Relaxed surfaces of TiPb3Mg4O12 (P1)

Miller indices refer to the conventional cell with roughly a = 5.3 Å, b = 9.2 Å, c = 5.6 Å, alpha = 123.0°, beta = 90.0°, gamma = 90.0°. A slab's termination, or an adsorbate's site, needn't be the most stable one. Unless it was free, the lattice is the bulk crystal's, which may come from another functional.

A (100) slab (8 Mg, 24 O, 6 Pb and 2 Ti atoms), relaxed in r2SCAN+rVV10 with the first 16 atoms held:
40
Lattice="5.6191 0 0 0.6172 7.7246 0 0 0 24.7367" pbc="T T F"
O 0.574 1.897 10.279
O 2.592 7.414 10.407
Ti 0.016 0.011 11.111
Mg 2.521 1.584 11.117
Pb 5.893 3.826 11.078
Mg 2.772 5.552 11.103
O 2.39 3.538 11.787
O 0.822 6.034 11.898
O 4.21 0.781 12.098
O 1.258 0.891 12.639
O 3.706 5.83 12.887
O 5.23 3.527 13.057
Mg 5.637 5.575 13.741
Mg 5.354 1.579 13.76
Pb 3.107 3.846 13.752
Pb 3.398 7.708 13.771
O 1.036 1.115 7.268
O 3.708 6.005 7.644
O 5.029 3.587 7.73
Pb 2.301 0.046 8.378
Pb 3.132 3.907 8.401
Mg 5.279 1.692 8.516
Mg 5.45 5.588 8.568
O 3.327 1.866 9.153
O 1.528 4.795 9.376
O 5.647 7.412 9.402
O 4.319 4.796 10.094
O 3.443 1.954 14.562
O 5.487 7.386 14.571
O 1.577 4.85 14.741
O 4.36 4.763 15.437
O 0.643 1.867 15.64
O 2.647 7.452 15.783
Ti 6.155 7.708 16.286
Mg 2.688 1.659 16.418
Pb 0.407 3.885 16.384
Mg 2.715 5.526 16.404
O 2.317 3.555 17.124
O 0.829 6.017 17.059
O 4.299 0.785 17.185

A (101) slab (12 Mg, 36 O, 9 Pb and 3 Ti atoms), relaxed in r2SCAN+rVV10 with the first 20 atoms held:
60
Lattice="7.7105 0 0 -3.6442 8.4503 0 0 0 24.2102" pbc="T T F"
O 3.719 1.351 10.894
Pb 0.218 3.429 10.873
Pb 4.067 3.431 10.912
O 2.211 4.434 11.035
O 1.086 7.284 10.978
O 7.576 0.012 11.336
Mg 1.828 0.744 11.398
Mg 5.698 0.733 11.406
O 5.096 5.334 11.518
O 6.089 2.756 11.651
O 1.272 2.368 12.554
O 0.053 5.052 12.659
Ti 0.455 6.892 12.708
Pb 4.264 6.874 12.675
O -1.26 7.701 12.783
O 3.897 3.501 13.128
Mg -1.795 4.311 13.193
Mg 2.018 4.305 13.157
O 5.075 0.256 13.27
O 2.363 6.263 13.337
O -0.47 2.993 7.201
Pb 3.861 5.267 7.413
O -1.826 6.051 7.374
O 0.568 0.41 7.543
Pb -0.022 4.983 7.463
O 1.999 4.17 7.611
Mg 1.553 2.152 7.74
O 3.591 1.645 7.752
Mg 5.534 2.314 8.024
O 1.036 6.79 7.98
Pb 3.816 0.018 9.036
O 4.885 3.983 8.976
Ti 0.06 0.055 9.134
O 3.66 6.552 9.146
O 5.969 0.805 9.248
O -0.164 5.066 9.627
O 0.984 1.862 9.692
Mg -2.038 5.885 9.689
Mg 1.812 5.952 9.774
O -1.701 7.829 9.794
Pb 4.388 1.859 14.402
O 5.108 5.705 14.427
Pb 0.462 1.893 14.534
O -3.542 8.249 14.467
O 6.373 3.016 14.57
O 0.259 6.936 14.875
O 1.668 3.81 15.009
Mg 2.234 7.752 15.021
Mg -1.622 7.625 15.057
O 2.503 1.18 15.221
O 5.389 0.986 16.032
Pb 0.645 5.294 16.067
Ti 4.404 5.464 16.15
O 2.631 6.148 16.32
Mg 2.4 2.663 16.548
O 4.188 3.602 16.603
O 0.421 2.288 16.735
Mg 6.15 2.752 16.655
O -2.367 6.792 16.818
O -1.021 4.68 17.038

A (100) slab (12 Mg, 36 O, 9 Pb and 3 Ti atoms), relaxed in r2SCAN+rVV10 with the first 26 atoms held:
60
Lattice="5.6191 0 0 0.6172 7.7246 0 0 0 30.0256" pbc="T T F"
O 2.39 3.538 11.787
O 0.822 6.034 11.898
O 4.21 0.781 12.098
O 1.258 0.891 12.639
O 3.706 5.83 12.887
O 5.23 3.527 13.057
Mg 5.637 5.575 13.741
Mg 5.354 1.579 13.76
Pb 3.107 3.846 13.752
Pb 3.398 7.708 13.771
O 3.42 1.937 14.595
O 5.526 7.395 14.701
O 1.554 4.813 14.811
O 4.353 4.809 15.322
O 0.582 1.901 15.568
O 2.6 7.419 15.695
Ti 0.025 0.015 16.4
Mg 2.53 1.589 16.406
Pb 5.902 3.83 16.367
Mg 2.781 5.557 16.392
O 2.398 3.542 17.076
O 0.831 6.039 17.187
O 4.218 0.786 17.387
O 1.267 0.895 17.928
O 3.715 5.834 18.175
O 5.238 3.532 18.346
O 1.051 1.166 7.28
O 5.015 3.61 7.728
O 3.709 6.027 7.654
Pb 2.288 0.055 8.378
Pb 3.129 3.92 8.424
Mg 5.285 1.73 8.523
Mg 5.447 5.594 8.575
O 3.332 1.87 9.156
O 1.529 4.818 9.381
O 5.678 7.43 9.386
O 4.322 4.812 10.107
O 0.563 1.948 10.296
O 2.604 7.431 10.431
Ti 0.024 0.03 11.091
Mg 2.55 1.574 11.088
Pb 5.906 3.858 11.115
Mg 2.781 5.587 11.126
Mg 5.355 1.589 19.044
Pb 3.116 3.854 19.032
Mg 5.64 5.575 18.979
Pb 3.369 7.707 19.117
O 3.44 1.957 19.858
O 5.476 7.382 19.862
O 1.575 4.862 20.02
O 4.343 4.761 20.726
O 0.643 1.867 20.914
O 2.64 7.452 21.12
Ti 6.144 7.707 21.578
Mg 2.686 1.676 21.723
Pb 0.397 3.887 21.651
Mg 2.701 5.515 21.707
O 0.806 6.014 22.348
O 2.297 3.56 22.42
O 4.301 0.801 22.479
